Relaxed structures from a DFT study of a vacancy of O at the 180° domain wall on (100) in polar orthorhombic (Pca21) ZrO2

They can include metastable forms and reference structures, such as a clean host or a free molecule. Learned potentials proposed many of the starting structures, and made any amorphous part.

The defect with the wall at one place (O127Zr64), relaxed in r2SCAN+rVV10:
191
Lattice="5.0826 5.0604 0 -5.0826 5.0604 0 -0.0706 -0.079 42.0612" pbc="T T T"
Zr 0.078 4.96 0.164
Zr 0.078 10.021 0.164
O -2.801 5.822 0.611
O 2.283 5.821 0.611
O -1.259 3.434 1.269
O -1.259 8.494 1.269
O 1.281 3.622 1.373
O 1.281 8.682 1.372
O -0.47 0.784 1.965
O -0.47 5.845 1.965
Zr -2.442 4.925 2.459
Zr 2.641 4.925 2.459
Zr 0.054 2.58 2.789
Zr 0.054 7.64 2.789
O -3.111 6.672 3.267
O 1.972 6.673 3.267
O -1.193 3.963 3.875
O 3.889 3.963 3.875
O -3.74 3.943 4.017
O 1.343 3.943 4.017
O -0.608 1.591 4.563
O -0.608 6.651 4.563
Zr -2.473 2.575 5.084
Zr -2.473 7.635 5.084
Zr 0.068 4.925 5.419
Zr 0.068 9.986 5.419
O -3.157 5.916 5.932
O 1.926 5.916 5.932
O -1.2 3.55 6.486
O -1.2 8.61 6.486
O 1.341 3.555 6.657
O 1.341 8.615 6.657
O -0.621 0.856 7.197
O -0.621 5.916 7.197
Zr -2.475 4.927 7.722
Zr 2.607 4.927 7.721
Zr 0.064 2.573 8.052
Zr 0.064 7.634 8.052
O -3.164 6.643 8.575
O 1.919 6.643 8.574
O -1.203 3.947 9.117
O 3.88 3.947 9.117
O -3.745 3.948 9.29
O 1.338 3.948 9.29
O -0.621 1.584 9.837
O -0.621 6.644 9.837
Zr -2.48 2.572 10.356
Zr -2.48 7.633 10.356
Zr 0.065 4.926 10.687
Zr 0.065 9.986 10.687
O -3.158 5.911 11.207
O 1.924 5.911 11.207
O -1.205 3.555 11.752
O -1.205 8.615 11.752
O 1.335 3.547 11.914
O 1.335 8.607 11.914
O -0.605 0.844 12.492
O -0.605 5.904 12.492
Zr -2.481 4.923 12.99
Zr 2.602 4.923 12.99
Zr 0.068 2.577 13.321
Zr 0.068 7.637 13.321
O -3.122 6.677 13.817
O 1.961 6.677 13.817
O -1.219 3.925 14.393
O 3.863 3.925 14.393
O -3.762 3.978 14.517
O 1.32 3.978 14.516
O -0.501 1.634 15.179
O -0.501 6.695 15.179
Zr -2.491 2.561 15.614
Zr -2.491 7.622 15.614
Zr 0.085 4.906 15.936
Zr 0.084 9.966 15.937
O -2.839 5.767 16.343
O 2.245 5.767 16.342
O 1.233 3.338 17.085
O -1.308 3.664 17.086
O 1.233 8.398 17.086
O -1.308 8.724 17.086
O 0.222 0.706 17.829
O 0.223 5.767 17.828
Zr -2.701 4.906 18.235
Zr 2.381 4.906 18.236
Zr -0.126 2.562 18.557
Zr -0.126 7.622 18.558
O -2.115 6.694 18.992
O 2.966 6.695 18.992
O -3.937 3.977 19.656
O 1.145 3.977 19.653
O -1.397 3.925 19.779
O 3.685 3.924 19.779
O 0.506 1.614 20.353
O 0.505 6.676 20.356
Zr 2.397 2.575 20.851
Zr 2.398 7.637 20.852
Zr -0.137 4.924 21.183
Zr 4.948 4.922 21.182
O -2.013 5.904 21.682
O 3.071 5.903 21.677
O 1.128 3.547 22.251
O 1.13 8.606 22.26
O -1.415 3.554 22.417
O -1.41 8.61 22.42
O 0.54 0.847 22.966
O 0.539 5.912 22.973
Zr -2.682 4.924 23.488
Zr 2.402 4.923 23.482
Zr -0.145 2.569 23.813
Zr -0.14 7.637 23.817
O -1.987 6.64 24.342
O 3.081 6.635 24.338
O -3.959 3.946 24.887
O 1.127 3.942 24.865
O -1.426 3.933 25.05
O 3.668 3.948 25.055
O 0.548 1.593 25.595
O 0.545 6.645 25.631
Zr 2.398 2.592 26.12
Zr 2.395 7.608 26.141
Zr -0.163 4.932 26.424
Zr -0.121 9.988 26.449
O -1.986 5.925 26.96
O 3.11 5.898 26.973
O 1.137 3.646 27.503
O 1.132 8.608 27.527
O -1.411 3.535 27.675
O -1.4 8.601 27.681
O 0.599 0.892 28.202
Zr -2.624 4.945 28.749
Zr 2.436 4.937 28.753
Zr -0.112 2.591 29.07
Zr -0.099 7.646 29.063
O -1.941 6.652 29.605
O 3.131 6.656 29.592
O 1.158 3.945 30.134
O -3.922 3.954 30.135
O -1.383 3.946 30.326
O 3.708 3.94 30.329
O 0.59 1.584 30.844
O 0.621 6.606 30.779
Zr -2.645 2.573 31.373
Zr 2.436 2.575 31.379
Zr -0.101 4.927 31.703
Zr -0.099 9.993 31.704
O -1.94 5.928 32.236
O 3.135 5.924 32.234
O 1.159 3.56 32.768
O 1.158 8.612 32.761
O -1.38 3.558 32.95
O -1.382 8.619 32.956
O 0.596 0.865 33.484
O 0.595 5.935 33.465
Zr -2.644 4.93 34.011
Zr 2.438 4.932 34.011
Zr -0.107 2.574 34.341
Zr -0.108 7.637 34.34
O -1.954 6.642 34.871
O 3.128 6.644 34.87
O -3.924 3.947 35.401
O 1.158 3.948 35.401
O -1.382 3.952 35.579
O 3.7 3.952 35.58
O 0.578 1.586 36.13
O 0.58 6.643 36.125
Zr -2.65 2.577 36.644
Zr 2.433 2.577 36.645
Zr -0.109 4.928 36.978
Zr -0.109 9.989 36.979
O -1.972 5.914 37.502
O 3.111 5.913 37.502
O 1.157 3.561 38.044
O 1.157 8.62 38.043
O -1.389 3.541 38.189
O -1.389 8.601 38.19
O 0.53 0.831 38.796
O 0.53 5.892 38.794
Zr -2.636 4.923 39.274
Zr 2.446 4.923 39.274
Zr -0.141 2.578 39.604
Zr -0.14 7.638 39.605
O -2.112 6.718 40.099
O 2.971 6.718 40.099
O -3.864 3.881 40.69
O 1.218 3.881 40.69
O -1.324 4.069 40.795
O 3.759 4.069 40.795
O 0.218 1.682 41.452
O 0.22 6.742 41.451
Zr -2.661 2.543 41.9
Zr 2.421 2.543 41.9

The defect with the wall at one place (O127Zr64), relaxed in r2SCAN+rVV10:
191
Lattice="5.0826 5.0604 0 -5.0826 5.0604 0 -0.0706 -0.079 42.0612" pbc="T T T"
Zr 0.102 4.95 0.168
Zr 0.101 10.01 0.169
O -2.778 5.813 0.616
O 2.309 5.814 0.615
O -1.232 3.427 1.271
O -1.232 8.487 1.272
O 1.308 3.614 1.377
O 1.308 8.673 1.377
O -0.443 0.776 1.97
O -0.444 5.837 1.969
Zr -2.414 4.916 2.463
Zr 2.669 4.916 2.463
Zr 0.084 2.571 2.793
Zr 0.084 7.631 2.794
O -3.08 6.665 3.272
O 2.001 6.663 3.272
O -1.161 3.954 3.876
O 3.921 3.954 3.879
O -3.708 3.934 4.022
O 1.374 3.935 4.022
O -0.576 1.58 4.566
O -0.576 6.642 4.569
Zr -2.438 2.566 5.088
Zr -2.44 7.628 5.089
Zr 0.105 4.919 5.424
Zr 0.102 9.977 5.423
O -3.123 5.907 5.936
O 1.962 5.908 5.939
O -1.161 3.543 6.483
O -1.163 8.601 6.491
O 1.381 3.548 6.661
O 1.377 8.604 6.663
O -0.584 0.847 7.201
O -0.582 5.911 7.209
Zr -2.437 4.917 7.724
Zr 2.647 4.918 7.73
Zr 0.111 2.562 8.054
Zr 0.105 7.63 8.057
O -3.121 6.624 8.585
O 1.947 6.63 8.589
O -1.16 3.933 9.103
O 3.925 3.937 9.125
O -3.703 3.941 9.298
O 1.393 3.925 9.294
O -0.588 1.583 9.834
O -0.584 6.636 9.87
Zr -2.433 2.585 10.362
Zr -2.43 7.6 10.384
Zr 0.129 4.926 10.665
Zr 0.086 9.981 10.691
O -3.149 5.894 11.219
O 1.947 5.92 11.205
O -1.172 3.64 11.743
O -1.166 8.601 11.767
O 1.376 3.529 11.92
O 1.366 8.595 11.925
O -0.638 0.886 12.443
Zr -2.47 4.93 12.995
Zr 2.589 4.938 12.992
Zr 0.075 2.583 13.312
Zr 0.063 7.639 13.304
O -3.171 6.646 13.837
O 1.902 6.643 13.848
O -1.195 3.936 14.374
O 3.886 3.945 14.376
O -3.744 3.931 14.573
O 1.346 3.937 14.571
O -0.661 6.596 15.019
O -0.631 1.575 15.085
Zr -2.473 2.566 15.622
Zr -2.475 7.624 15.616
Zr 0.063 4.92 15.945
Zr 0.062 9.985 15.944
O -3.177 5.92 16.48
O 1.899 5.923 16.48
O -1.197 3.553 17.009
O -1.195 8.604 17.001
O 1.343 3.552 17.197
O 1.345 8.614 17.202
O -0.639 0.859 17.723
O -0.638 5.929 17.704
Zr -2.476 4.925 18.255
Zr 2.607 4.923 18.255
Zr 0.067 2.565 18.582
Zr 0.068 7.628 18.582
O -3.174 6.631 19.117
O 1.909 6.629 19.118
O -1.196 3.94 19.641
O 3.886 3.938 19.641
O -3.738 3.938 19.832
O 1.345 3.938 19.831
O -0.628 1.572 20.362
O -0.63 6.629 20.356
Zr -2.472 2.566 20.892
Zr -2.473 7.626 20.892
Zr -5.012 4.923 21.219
Zr 0.071 4.923 21.218
O -3.164 5.915 21.751
O 1.918 5.915 21.751
O -1.193 3.551 22.28
O -1.193 8.611 22.279
O 1.347 3.547 22.461
O 1.347 8.608 22.462
O -0.616 0.853 23.005
O -0.617 5.915 23.004
Zr -2.469 4.921 23.527
Zr 2.613 4.921 23.526
Zr 0.077 2.567 23.856
Zr 0.077 7.628 23.856
O -3.148 6.642 24.38
O 1.935 6.642 24.38
O -1.19 3.938 24.919
O 3.893 3.938 24.919
O -3.732 3.947 25.085
O 1.351 3.946 25.084
O -0.59 1.587 25.661
O -0.59 6.648 25.662
Zr -2.465 2.571 26.16
Zr -2.464 7.63 26.16
Zr -4.996 4.918 26.491
Zr 0.087 4.916 26.489
O -3.104 5.877 26.989
O 1.98 5.877 26.987
O -1.198 3.567 27.562
O -1.199 8.629 27.562
O 1.342 3.516 27.686
O 1.34 8.575 27.688
O -0.476 5.856 28.349
O -0.482 0.8 28.351
Zr -2.466 4.928 28.784
Zr 2.613 4.934 28.784
Zr 0.113 2.586 29.107
Zr 0.103 7.647 29.107
O -2.804 6.785 29.512
O 2.259 6.787 29.513
O -1.282 3.825 30.255
O 3.801 3.834 30.255
O -3.824 4.154 30.256
O 1.261 4.154 30.257
O 0.258 1.726 30.999
O 0.238 6.785 31
Zr -2.677 2.586 31.405
Zr 2.415 2.586 31.405
Zr -0.098 4.927 31.728
Zr -0.095 9.994 31.728
O -2.091 5.854 32.161
O 2.998 5.858 32.16
O 1.179 3.513 32.825
O 1.176 8.575 32.827
O -1.366 3.564 32.945
O -1.365 8.626 32.945
O 0.533 0.814 33.528
O 0.534 5.874 33.526
Zr -2.65 4.915 34.02
Zr 2.433 4.916 34.019
Zr -0.102 2.571 34.352
Zr -0.103 7.63 34.352
O -1.983 6.652 34.844
O 3.1 6.652 34.845
O -3.915 3.945 35.43
O 1.168 3.946 35.429
O -1.374 3.943 35.58
O 3.709 3.943 35.579
O 0.568 1.587 36.145
O 0.568 6.647 36.144
Zr -2.643 2.568 36.65
Zr 2.439 2.569 36.649
Zr -0.096 4.916 36.986
Zr -0.097 9.976 36.987
O -1.971 5.898 37.496
O 3.111 5.898 37.496
O 1.173 3.547 38.057
O 1.173 8.607 38.057
O -1.374 3.529 38.192
O -1.374 8.589 38.192
O 0.539 0.817 38.803
O 0.539 5.877 38.803
Zr -2.62 4.913 39.279
Zr 2.462 4.912 39.279
Zr -0.123 2.568 39.61
Zr -0.122 7.629 39.61
O -2.097 6.709 40.1
O 2.985 6.71 40.099
O -3.843 3.872 40.697
O 1.24 3.871 40.697
O -1.303 4.059 40.798
O 3.78 4.059 40.798
O 0.232 1.672 41.457
O 0.236 6.733 41.457
Zr -2.636 2.535 41.904
Zr 2.446 2.534 41.905

The defect with the wall at one place (O127Zr64), relaxed in r2SCAN+rVV10:
191
Lattice="5.0826 5.0604 0 -5.0826 5.0604 0 -0.0706 -0.079 42.0612" pbc="T T T"
Zr 0.073 4.958 0.168
Zr 0.073 10.018 0.168
O -2.806 5.82 0.615
O 2.278 5.819 0.615
O -1.264 3.432 1.272
O -1.264 8.493 1.272
O 1.276 3.62 1.377
O 1.276 8.68 1.376
O -0.475 0.782 1.969
O -0.475 5.843 1.969
Zr -2.447 4.923 2.463
Zr 2.636 4.923 2.463
Zr 0.049 2.578 2.793
Zr 0.049 7.638 2.793
O -3.116 6.671 3.271
O 1.967 6.671 3.271
O -1.198 3.961 3.878
O 3.884 3.961 3.878
O -3.745 3.941 4.021
O 1.338 3.941 4.021
O -0.613 1.589 4.567
O -0.613 6.649 4.567
Zr -2.478 2.573 5.088
Zr -2.479 7.634 5.088
Zr 0.063 4.923 5.423
Zr 0.063 9.984 5.423
O -3.162 5.914 5.936
O 1.921 5.914 5.935
O -1.205 3.548 6.49
O -1.205 8.608 6.49
O 1.336 3.553 6.661
O 1.336 8.613 6.661
O -0.626 0.854 7.2
O -0.626 5.915 7.2
Zr -2.48 4.925 7.726
Zr 2.602 4.925 7.725
Zr 0.058 2.571 8.055
Zr 0.058 7.632 8.056
O -3.17 6.641 8.578
O 1.913 6.641 8.578
O -1.208 3.945 9.12
O 3.875 3.945 9.12
O -3.75 3.946 9.294
O 1.333 3.946 9.294
O -0.627 1.581 9.84
O -0.627 6.642 9.84
Zr -2.485 2.571 10.36
Zr -2.485 7.631 10.36
Zr 0.06 4.924 10.691
Zr 0.059 9.985 10.691
O -3.163 5.909 11.211
O 1.919 5.909 11.211
O -1.21 3.553 11.755
O -1.21 8.613 11.756
O 1.33 3.545 11.917
O 1.33 8.605 11.918
O -0.61 0.843 12.496
O -0.611 5.903 12.496
Zr -2.486 4.921 12.994
Zr 2.596 4.921 12.994
Zr 0.062 2.576 13.324
Zr 0.063 7.635 13.325
O -3.128 6.674 13.821
O 1.955 6.676 13.821
O -1.224 3.924 14.397
O 3.859 3.923 14.397
O -3.768 3.976 14.521
O 1.315 3.977 14.518
O -0.507 1.632 15.183
O -0.507 6.691 15.184
Zr -2.496 2.561 15.618
Zr -2.497 7.618 15.617
Zr 0.083 4.905 15.943
Zr 0.079 9.965 15.94
O -2.852 5.765 16.348
O 2.242 5.763 16.343
O 1.226 3.334 17.084
O -1.314 3.667 17.087
O 1.229 8.396 17.091
O -1.309 8.714 17.089
O 0.209 0.701 17.837
O 0.223 5.769 17.839
Zr -2.709 4.904 18.242
Zr 2.382 4.901 18.235
Zr -0.137 2.56 18.559
Zr -0.13 7.624 18.563
O -2.114 6.693 18.998
O 2.952 6.687 18.999
O 1.142 3.973 19.643
O -3.943 3.973 19.665
O -1.412 3.914 19.773
O 3.684 3.927 19.778
O 0.497 1.629 20.36
O 0.494 6.679 20.396
Zr 2.391 2.595 20.852
Zr 2.386 7.613 20.873
Zr -0.163 4.924 21.159
Zr -0.122 9.984 21.185
O -2.018 5.903 21.658
O 3.082 5.882 21.677
O 1.138 3.636 22.251
O 1.135 8.599 22.275
O -1.409 3.533 22.401
O -1.398 8.599 22.408
O 0.581 0.879 22.944
Zr -2.626 4.942 23.477
Zr 2.434 4.932 23.482
Zr -0.112 2.59 23.803
Zr -0.1 7.648 23.799
O -1.956 6.658 24.325
O 3.119 6.658 24.314
O 1.16 3.95 24.87
O -3.919 3.958 24.873
O -1.381 3.944 25.055
O 3.71 3.938 25.058
O 0.614 6.61 25.513
O 0.584 1.589 25.578
Zr -2.645 2.573 26.103
Zr 2.435 2.574 26.109
Zr -0.1 4.926 26.434
Zr -0.098 9.992 26.435
O -1.942 5.927 26.963
O 3.134 5.924 26.963
O 1.16 3.557 27.5
O 1.158 8.609 27.493
O -1.38 3.559 27.683
O -1.381 8.621 27.688
O 0.599 0.864 28.212
O 0.597 5.934 28.193
Zr -2.644 4.929 28.743
Zr 2.438 4.931 28.742
Zr -0.104 2.572 29.071
Zr -0.105 7.635 29.07
O -1.947 6.636 29.604
O 3.136 6.639 29.604
O -3.923 3.946 30.13
O 1.159 3.948 30.13
O -1.382 3.945 30.319
O 3.7 3.945 30.321
O 0.591 1.579 30.849
O 0.593 6.637 30.843
Zr -2.647 2.573 31.38
Zr 2.435 2.573 31.381
Zr -0.107 4.93 31.707
Zr -0.107 9.991 31.707
O -1.952 5.924 32.24
O 3.13 5.923 32.24
O 1.157 3.558 32.768
O 1.156 8.618 32.767
O -1.385 3.556 32.953
O -1.385 8.616 32.953
O 0.585 0.863 33.488
O 0.585 5.924 33.486
Zr -2.65 4.929 34.016
Zr 2.433 4.929 34.016
Zr -0.112 2.573 34.344
Zr -0.112 7.633 34.344
O -1.962 6.643 34.874
O 3.121 6.643 34.874
O -3.929 3.944 35.406
O 1.153 3.945 35.406
O -1.388 3.951 35.582
O 3.695 3.951 35.583
O 0.572 1.583 36.133
O 0.572 6.643 36.133
Zr -2.655 2.576 36.649
Zr 2.427 2.575 36.649
Zr -0.114 4.926 36.983
Zr -0.114 9.987 36.983
O -1.978 5.911 37.505
O 3.105 5.911 37.505
O 1.152 3.558 38.048
O 1.152 8.619 38.048
O -1.394 3.538 38.193
O -1.394 8.599 38.193
O 0.524 0.829 38.8
O 0.524 5.89 38.799
Zr -2.642 4.921 39.278
Zr 2.441 4.921 39.278
Zr -0.146 2.576 39.608
Zr -0.146 7.636 39.609
O -2.118 6.717 40.102
O 2.965 6.717 40.102
O -3.869 3.879 40.694
O 1.213 3.879 40.694
O -1.329 4.067 40.799
O 3.754 4.067 40.799
O 0.212 1.68 41.456
O 0.213 6.74 41.456
Zr -2.666 2.541 41.903
Zr 2.416 2.541 41.903

The defect with the wall at one place (O127Zr64), relaxed in r2SCAN+rVV10:
191
Lattice="5.0826 5.0604 0 -5.0826 5.0604 0 -0.0706 -0.079 42.0612" pbc="T T T"
Zr 0.074 4.959 0.168
Zr 0.074 10.019 0.168
O -2.805 5.821 0.615
O 2.278 5.821 0.615
O -1.263 3.433 1.272
O -1.263 8.494 1.272
O 1.277 3.621 1.377
O 1.277 8.682 1.377
O -0.475 0.784 1.969
O -0.475 5.844 1.968
Zr -2.446 4.924 2.463
Zr 2.637 4.924 2.463
Zr 0.05 2.579 2.793
Zr 0.05 7.639 2.793
O -3.116 6.671 3.272
O 1.967 6.671 3.271
O -1.197 3.962 3.878
O 3.885 3.962 3.878
O -3.744 3.942 4.022
O 1.339 3.942 4.022
O -0.612 1.589 4.566
O -0.613 6.65 4.566
Zr -2.477 2.574 5.089
Zr -2.477 7.634 5.089
Zr 0.064 4.924 5.423
Zr 0.064 9.985 5.423
O -3.162 5.916 5.937
O 1.921 5.916 5.937
O -1.203 3.548 6.49
O -1.203 8.609 6.49
O 1.338 3.555 6.664
O 1.338 8.615 6.664
O -0.627 0.855 7.199
O -0.627 5.916 7.199
Zr -2.479 4.926 7.727
Zr 2.604 4.926 7.727
Zr 0.06 2.571 8.056
Zr 0.06 7.632 8.056
O -3.172 6.639 8.582
O 1.911 6.639 8.582
O -1.206 3.944 9.12
O 3.876 3.944 9.12
O -3.747 3.943 9.3
O 1.335 3.943 9.3
O -0.633 1.578 9.835
O -0.632 6.639 9.835
Zr -2.483 2.57 10.364
Zr -2.483 7.63 10.364
Zr 0.058 4.925 10.692
Zr 0.058 9.985 10.692
O -3.173 5.916 11.219
O 1.909 5.916 11.219
O -1.208 3.553 11.754
O -1.208 8.613 11.755
O 1.332 3.549 11.932
O 1.332 8.61 11.933
O -0.629 0.855 12.477
O -0.629 5.915 12.478
Zr -2.486 4.924 12.999
Zr 2.597 4.924 12.999
Zr 0.06 2.57 13.329
Zr 0.06 7.631 13.329
O 1.918 6.647 13.849
O -3.165 6.646 13.85
O -1.21 3.94 14.391
O 3.872 3.94 14.393
O -3.753 3.95 14.559
O 1.329 3.95 14.555
O -0.611 1.59 15.135
O -0.61 6.65 15.136
Zr -2.486 2.573 15.632
Zr -2.486 7.632 15.632
Zr 0.065 4.919 15.962
Zr 0.063 9.979 15.965
O -3.129 5.879 16.461
O 1.956 5.878 16.456
O -1.224 3.574 17.03
O -1.219 8.627 17.035
O 1.317 3.517 17.152
O 1.314 8.576 17.163
O -0.512 0.802 17.826
O -0.5 5.859 17.836
Zr -2.494 4.934 18.26
Zr 2.587 4.933 18.253
Zr 0.082 2.592 18.575
Zr 0.086 7.648 18.586
O -2.837 6.791 18.985
O 2.211 6.78 18.984
O -1.322 3.81 19.717
O 3.774 3.824 19.727
O -3.854 4.162 19.73
O 1.227 4.157 19.712
O 0.232 1.743 20.475
O 0.246 6.796 20.523
Zr 2.369 2.61 20.874
Zr 2.357 7.625 20.894
Zr -0.153 4.937 21.177
Zr -0.112 10.003 21.198
O 2.982 5.842 21.621
O -2.112 5.864 21.6
O 1.142 3.609 22.285
O 1.147 8.583 22.31
O -1.402 3.551 22.394
O -1.39 8.623 22.405
O 0.544 0.855 22.973
Zr -2.632 4.94 23.475
Zr 2.429 4.93 23.484
Zr -0.116 2.597 23.805
Zr -0.109 7.653 23.8
O -1.986 6.676 24.303
O 3.093 6.673 24.291
O -3.922 3.967 24.887
O 1.156 3.96 24.88
O -1.385 3.946 25.053
O 3.705 3.941 25.056
O 0.596 6.619 25.516
O 0.566 1.602 25.586
Zr -2.653 2.577 26.101
Zr 2.427 2.578 26.108
Zr -0.104 4.927 26.435
Zr -0.101 9.995 26.435
O -1.953 5.928 26.956
O 3.122 5.924 26.955
O 1.157 3.558 27.504
O 1.156 8.609 27.498
O -1.383 3.562 27.681
O -1.384 8.624 27.686
O 0.592 0.864 28.214
O 0.59 5.934 28.194
Zr -2.648 4.931 28.742
Zr 2.435 4.934 28.74
Zr -0.107 2.576 29.07
Zr -0.108 7.639 29.07
O -1.952 6.64 29.602
O 3.131 6.642 29.601
O -3.925 3.95 30.131
O 1.157 3.951 30.13
O -1.384 3.948 30.318
O 3.698 3.948 30.319
O 0.588 1.583 30.848
O 0.59 6.64 30.843
Zr -2.649 2.575 31.379
Zr 2.433 2.576 31.379
Zr -0.109 4.932 31.706
Zr -0.109 9.993 31.707
O -1.955 5.926 32.239
O 3.128 5.925 32.239
O 1.155 3.56 32.767
O 1.155 8.62 32.767
O -1.386 3.558 32.952
O -1.386 8.619 32.952
O 0.583 0.865 33.487
O 0.583 5.926 33.486
Zr -2.651 4.931 34.015
Zr 2.432 4.931 34.015
Zr -0.114 2.575 34.343
Zr -0.114 7.636 34.343
O -1.963 6.645 34.873
O 3.12 6.645 34.873
O -3.93 3.946 35.405
O 1.153 3.947 35.405
O -1.389 3.953 35.581
O 3.694 3.953 35.581
O 0.571 1.585 36.133
O 0.571 6.645 36.132
Zr -2.656 2.577 36.648
Zr 2.427 2.577 36.648
Zr -0.115 4.928 36.982
Zr -0.115 9.989 36.982
O -1.979 5.913 37.504
O 3.104 5.913 37.504
O 1.152 3.56 38.048
O 1.152 8.621 38.048
O -1.395 3.54 38.193
O -1.395 8.6 38.193
O 0.524 0.831 38.799
O 0.524 5.891 38.798
Zr -2.642 4.923 39.278
Zr 2.441 4.923 39.278
Zr -0.146 2.578 39.608
Zr -0.146 7.638 39.608
O -2.117 6.718 40.102
O 2.965 6.718 40.102
O -3.869 3.88 40.694
O 1.214 3.88 40.694
O -1.328 4.068 40.798
O 3.754 4.068 40.798
O 0.213 1.681 41.455
O 0.213 6.741 41.455
Zr -2.666 2.542 41.903
Zr 2.417 2.542 41.903

The defect with the wall at one place (O127Zr64), relaxed in r2SCAN+rVV10:
191
Lattice="5.0826 5.0604 0 -5.0826 5.0604 0 -0.0706 -0.079 42.0612" pbc="T T T"
Zr 0.082 4.96 0.167
Zr 0.082 10.021 0.167
O -2.796 5.822 0.613
O 2.286 5.822 0.613
O -1.255 3.434 1.271
O -1.255 8.495 1.271
O 1.286 3.623 1.375
O 1.286 8.683 1.375
O -0.466 0.785 1.967
O -0.466 5.845 1.967
Zr -2.437 4.925 2.461
Zr 2.645 4.925 2.461
Zr 0.059 2.58 2.791
Zr 0.059 7.641 2.791
O -3.107 6.672 3.269
O 1.976 6.672 3.269
O -1.188 3.963 3.876
O 3.894 3.963 3.876
O -3.734 3.943 4.02
O 1.348 3.943 4.02
O -0.604 1.591 4.564
O -0.604 6.651 4.564
Zr -2.468 2.575 5.087
Zr -2.468 7.635 5.087
Zr 0.073 4.926 5.42
Zr 0.074 9.986 5.42
O -3.153 5.917 5.934
O 1.93 5.917 5.934
O -1.194 3.549 6.487
O -1.194 8.609 6.487
O 1.348 3.556 6.661
O 1.348 8.616 6.661
O -0.618 0.857 7.195
O -0.618 5.917 7.195
Zr -2.469 4.927 7.724
Zr 2.614 4.927 7.724
Zr 0.069 2.572 8.053
Zr 0.069 7.632 8.053
O -3.165 6.638 8.579
O 1.918 6.638 8.579
O -1.196 3.945 9.116
O 3.886 3.945 9.116
O -3.738 3.943 9.298
O 1.345 3.943 9.298
O -0.626 1.578 9.829
O -0.626 6.638 9.829
Zr -2.474 2.57 10.361
Zr -2.474 7.63 10.361
Zr 0.067 4.927 10.688
Zr 0.067 9.987 10.688
O -3.17 5.92 11.218
O 1.913 5.92 11.218
O -1.199 3.554 11.749
O -1.199 8.614 11.749
O 1.342 3.553 11.934
O 1.342 8.613 11.934
O -0.629 0.859 12.465
O -0.629 5.919 12.465
Zr -2.477 4.925 12.997
Zr 2.606 4.926 12.996
Zr 0.065 2.57 13.323
Zr 0.065 7.63 13.324
O -3.17 6.638 13.852
O 1.913 6.637 13.853
O -1.201 3.94 14.384
O 3.881 3.941 14.385
O -3.744 3.944 14.567
O 1.339 3.944 14.566
O -0.626 1.576 15.106
O -0.627 6.637 15.107
Zr -2.479 2.567 15.631
Zr -2.48 7.629 15.63
Zr 0.066 4.923 15.96
Zr 0.065 9.986 15.962
O -3.162 5.909 16.483
O 1.919 5.909 16.485
O -1.202 3.553 17.02
O -1.204 8.612 17.021
O 1.334 3.541 17.192
O 1.338 8.602 17.191
O -0.611 0.847 17.763
O -0.614 5.907 17.764
Zr -2.477 4.921 18.262
Zr 2.602 4.914 18.267
Zr 0.068 2.575 18.602
Zr 0.07 7.633 18.59
O -3.145 6.66 19.105
O 1.942 6.651 19.105
O -1.213 3.919 19.657
O 3.875 3.925 19.661
O -3.748 3.962 19.787
O 1.333 3.963 19.802
O -0.571 1.602 20.459
O -0.517 6.703 20.457
Zr -2.505 2.562 20.886
Zr -2.476 7.636 20.889
Zr -4.952 4.917 21.208
Zr 0.065 4.927 21.22
O -2.852 5.762 21.588
O 2.043 5.82 21.7
O -1.3 3.644 22.335
O -1.301 8.777 22.334
O 1.245 3.365 22.371
O 1.235 8.399 22.366
O 0.235 0.726 23.095
Zr -2.623 4.938 23.482
Zr 2.429 4.904 23.521
Zr -0.095 2.575 23.823
Zr -0.125 7.67 23.833
O 2.994 6.708 24.249
O -2.099 6.748 24.255
O -3.889 4.003 24.933
O 1.185 3.996 24.931
O -1.353 3.925 25.048
O 3.732 3.929 25.054
O 0.551 6.643 25.516
O 0.535 1.638 25.625
Zr -2.649 2.588 26.097
Zr 2.427 2.583 26.124
Zr -0.097 4.921 26.445
Zr -0.085 9.998 26.445
O -1.968 5.912 26.936
O 3.106 5.913 26.936
O 1.165 3.554 27.529
O 1.165 8.601 27.516
O -1.374 3.562 27.68
O -1.374 8.627 27.686
O 0.59 0.857 28.226
O 0.585 5.932 28.198
Zr -2.641 4.93 28.745
Zr 2.441 4.938 28.741
Zr -0.098 2.58 29.078
Zr -0.099 7.643 29.075
O -1.952 6.645 29.595
O 3.131 6.649 29.597
O -3.915 3.956 30.14
O 1.166 3.959 30.14
O -1.375 3.95 30.318
O 3.707 3.951 30.319
O 0.593 6.646 30.847
O 0.59 1.589 30.855
Zr -2.642 2.578 31.381
Zr 2.441 2.579 31.38
Zr -0.1 4.934 31.709
Zr -0.101 9.995 31.71
O -1.95 5.926 32.237
O 3.132 5.926 32.238
O 1.164 3.56 32.772
O 1.163 8.62 32.771
O -1.378 3.56 32.952
O -1.378 8.62 32.952
O 0.589 0.864 33.49
O 0.589 5.926 33.488
Zr -2.643 4.932 34.016
Zr 2.44 4.932 34.016
Zr -0.105 2.577 34.345
Zr -0.105 7.638 34.345
O -1.957 6.648 34.872
O 3.126 6.648 34.872
O -3.922 3.949 35.407
O 1.161 3.949 35.407
O -1.38 3.955 35.581
O 3.702 3.955 35.581
O 0.578 1.588 36.134
O 0.578 6.648 36.133
Zr -2.648 2.579 36.648
Zr 2.435 2.579 36.648
Zr -0.107 4.93 36.983
Zr -0.107 9.99 36.983
O -1.971 5.914 37.504
O 3.111 5.913 37.504
O 1.16 3.561 38.048
O 1.16 8.622 38.048
O -1.387 3.541 38.192
O -1.387 8.602 38.192
O 0.532 0.832 38.799
O 0.532 5.892 38.798
Zr -2.634 4.924 39.278
Zr 2.449 4.924 39.278
Zr -0.138 2.579 39.608
Zr -0.138 7.639 39.608
O -2.109 6.72 40.101
O 2.973 6.72 40.101
O -3.861 3.881 40.693
O 1.222 3.881 40.693
O -1.32 4.07 40.797
O 3.763 4.07 40.797
O 0.221 1.682 41.455
O 0.221 6.743 41.455
Zr -2.657 2.544 41.902
Zr 2.425 2.544 41.902
